Relaxed structures: Ir(001) on HfSiO4(100) (zircon structure)

The metal film is strained to fit the substrate, and the learned potential PET-MAD placed it. DFT then relaxed the substrate's upper half and the film's two nearest planes, with the rest of the film rigid.

The substrate's slab alone (18 Hf, 72 O and 18 Si atoms), relaxed in r2SCAN+rVV10:
108
Lattice="5.9641 6.5666 0 -11.9283 6.5666 0 0 0 27.6848" pbc="T T F"
O -8.445 4.925 5.5
O -2.481 4.925 5.5
O 3.483 4.925 5.5
O -9.448 8.208 5.5
O -3.484 8.208 5.5
O 2.48 8.208 5.5
Si -2.275 1.641 6.557
O -1.126 2.825 6.553
O -4.839 3.742 6.553
O 1.125 3.742 6.553
Si -3.69 4.925 6.557
Si 2.274 4.925 6.557
O -10.803 6.108 6.553
O -4.838 6.108 6.553
O 1.126 6.108 6.553
O -7.09 7.025 6.553
O -1.126 7.025 6.553
O 4.838 7.025 6.553
Si -8.239 8.208 6.557
Si -2.275 8.208 6.557
O -7.09 9.391 6.553
O -1.126 9.391 6.553
O -4.839 10.308 6.553
Si -3.69 11.491 6.557
Hf 0.808 1.642 6.723
Hf -6.773 4.925 6.723
Hf -0.808 4.925 6.723
Hf -5.156 8.208 6.723
Hf 0.808 8.208 6.723
Hf -6.773 11.491 6.723
O -8.669 4.925 7.901
O -2.705 4.925 7.901
O 3.259 4.925 7.901
O -9.224 8.208 7.901
O -3.259 8.208 7.901
O 2.705 8.208 7.901
O 0.346 1.642 8.747
O -6.311 4.925 8.747
O -0.347 4.925 8.747
O -5.618 8.208 8.747
O 0.346 8.208 8.747
O -6.311 11.492 8.747
Si -0.745 1.642 9.956
O -1.82 2.856 9.956
O -4.144 3.711 9.956
O 1.82 3.711 9.956
Hf -8.201 4.925 9.956
Si -5.219 4.925 9.956
Hf -2.236 4.925 9.956
Si 0.746 4.925 9.956
Hf 3.728 4.925 9.956
O -10.108 6.139 9.956
O -4.144 6.139 9.956
O 1.82 6.139 9.956
O -7.784 6.994 9.956
O -1.82 6.994 9.956
O 4.144 6.994 9.956
Hf -9.692 8.208 9.956
Si -6.71 8.208 9.956
Hf -3.728 8.208 9.956
Si -0.745 8.208 9.956
Hf 2.237 8.208 9.956
O -7.784 9.423 9.956
O -1.82 9.423 9.956
O -4.144 10.277 9.956
Si -5.218 11.492 9.956
O 0.347 1.642 11.165
O -6.311 4.925 11.165
O -0.347 4.925 11.165
O -5.618 8.208 11.165
O 0.347 8.208 11.165
O -6.311 11.492 11.165
O -8.67 4.925 12.011
O -2.705 4.925 12.011
O 3.259 4.925 12.011
O -9.223 8.208 12.011
O -3.259 8.208 12.011
O 2.705 8.208 12.011
Hf 0.808 1.642 13.189
Hf -6.773 4.925 13.189
Hf -0.808 4.925 13.189
Hf -5.157 8.208 13.189
Hf 0.808 8.208 13.189
Hf -6.773 11.492 13.189
Si -2.275 1.642 13.354
O -1.126 2.825 13.358
O -4.839 3.742 13.358
O 1.125 3.742 13.358
Si -3.69 4.925 13.354
Si 2.274 4.925 13.354
O -10.803 6.108 13.358
O -4.839 6.108 13.358
O 1.125 6.108 13.358
O -7.091 7.025 13.359
O -1.126 7.025 13.359
O 4.838 7.025 13.359
Si -8.239 8.208 13.354
Si -2.275 8.208 13.354
O -7.091 9.391 13.358
O -1.126 9.391 13.358
O -4.839 10.308 13.358
Si -3.69 11.492 13.354
O -8.446 4.925 14.411
O -2.481 4.925 14.411
O 3.483 4.925 14.411
O -9.448 8.208 14.411
O -3.484 8.208 14.411
O 2.48 8.208 14.411

The strained film alone (64 Ir atoms), relaxed in r2SCAN+rVV10:
64
Lattice="5.9641 6.5666 0 -11.9283 6.5666 0 0 0 27.6848" pbc="T T F"
Ir 0.206 1.849 16.642
Ir -2.403 2.67 16.642
Ir -5.013 3.49 16.642
Ir -7.622 4.311 16.642
Ir 1.324 4.311 16.642
Ir -1.285 5.132 16.642
Ir -3.894 5.953 16.642
Ir 5.052 5.953 16.642
Ir -6.504 6.774 16.642
Ir 2.443 6.774 16.642
Ir -9.113 7.595 16.642
Ir -0.167 7.595 16.642
Ir -2.776 8.415 16.642
Ir -5.385 9.236 16.642
Ir -7.995 10.057 16.642
Ir -4.267 11.699 16.642
Ir -1.659 1.028 18.487
Ir 2.069 2.669 18.487
Ir -0.54 3.49 18.487
Ir -3.15 4.311 18.487
Ir -5.759 5.132 18.487
Ir 3.187 5.132 18.487
Ir -8.368 5.953 18.487
Ir 0.578 5.953 18.487
Ir -10.978 6.774 18.487
Ir -2.031 6.774 18.487
Ir -4.641 7.594 18.487
Ir -7.25 8.415 18.487
Ir 1.696 8.415 18.487
Ir -0.913 9.236 18.487
Ir -3.522 10.057 18.487
Ir -6.132 10.878 18.487
Ir 0.208 1.85 20.436
Ir -2.401 2.671 20.436
Ir -5.011 3.492 20.436
Ir -7.62 4.313 20.436
Ir 1.326 4.313 20.436
Ir -1.283 5.133 20.436
Ir -3.892 5.954 20.436
Ir 5.054 5.954 20.436
Ir -6.502 6.775 20.436
Ir 2.445 6.775 20.436
Ir -9.111 7.596 20.436
Ir -0.165 7.596 20.436
Ir -2.774 8.417 20.436
Ir -5.383 9.238 20.436
Ir -7.993 10.058 20.436
Ir -4.265 11.7 20.436
Ir -1.656 1.029 22.353
Ir 2.072 2.671 22.353
Ir -0.537 3.492 22.353
Ir -3.147 4.313 22.353
Ir -5.756 5.133 22.353
Ir 3.19 5.133 22.353
Ir -8.365 5.954 22.353
Ir 0.581 5.954 22.353
Ir -10.975 6.775 22.353
Ir -2.028 6.775 22.353
Ir -4.638 7.596 22.353
Ir -7.247 8.417 22.353
Ir 1.699 8.417 22.353
Ir -0.91 9.238 22.353
Ir -3.519 10.058 22.353
Ir -6.129 10.879 22.353
